Relaxed point defects in Ti4Ge3Si (P21/m)

Each is one defect in a periodic cell, named by the atoms that it adds and removes. Nearby atoms may have rearranged, and its site needn't be the most stable one. Unless it was free, the lattice is the bulk crystal's, which may come from another functional.

One interstitial O atom (Ge24OSi8Ti32), relaxed in PBEsol with the lattice free:
65
Lattice="-5.0156 0 -13.2026 10.0741 7.414 13.2058 10.0741 -7.4139 13.2058" pbc="T T T"
Ti -1.773 -0.945 -7.901
Ge -0.763 0.913 -6.331
Ti -0.569 -0.945 -4.447
Si 1.789 -4.628 -3.609
Si 1.812 -0.945 -3.589
Si 1.789 2.738 -3.609
Ti 0.711 0.902 -2.169
Ti 3.22 -4.618 -1.152
Ti 3.226 -0.945 -1.181
Ti 3.22 2.728 -1.152
Ge 0.82 -0.945 -0.342
Ge 4.252 4.62 0.337
Ge 4.268 -2.788 0.35
Ge 4.268 0.898 0.35
Ti 1.858 0.898 1.178
Ti 4.387 -4.656 2.165
Ti 4.384 -0.945 2.174
Ti 4.387 2.765 2.165
Ge 6.818 -4.647 2.981
Ge 6.819 -0.945 2.981
Ge 6.818 2.757 2.981
Ge 6.815 6.469 2.987
Si 3.292 -2.811 3.579
Si 3.292 0.921 3.579
Ti 5.696 -2.799 4.431
Ti 5.696 0.909 4.431
Ti 5.698 4.608 4.428
Ti 8.281 -4.642 5.363
Ti 8.297 -0.945 5.363
Ti 8.281 2.752 5.363
Ge 5.898 -0.945 6.25
Ge 5.884 -4.651 6.266
Ge 5.884 2.761 6.266
Ge 9.286 -2.805 6.912
Ge 9.286 0.915 6.912
Ge 9.311 4.61 6.874
Ti 6.876 -2.786 7.818
Ti 6.876 0.896 7.818
Ti 6.902 4.595 7.83
Ti 9.465 -4.669 8.739
Ti 9.377 -0.945 8.724
Ti 9.465 2.779 8.739
Si 11.667 -0.945 9.82
Ge 8.354 -2.802 10.208
Ge 8.354 0.912 10.208
Ge 8.347 -6.444 10.27
Ge 8.347 4.554 10.27
Ti 10.785 4.622 11.037
Ti 10.771 -2.88 11.062
Ti 10.771 0.99 11.062
Ti 13.295 -0.945 12
Ge 10.895 -0.945 12.847
Ge 10.891 -4.675 12.893
Ge 10.891 2.785 12.892
Ge 14.326 0.904 13.543
Ti 11.927 -2.794 14.375
Ti 11.927 0.904 14.375
Ti 11.932 4.626 14.384
Ti 14.461 -0.945 15.367
Si 13.369 -2.795 16.792
Si 13.369 0.905 16.792
Ti 15.772 0.916 17.633
Ge 15.935 -0.945 19.448
Ti 16.976 0.928 21.036
O 17.62 -0.945 21.611
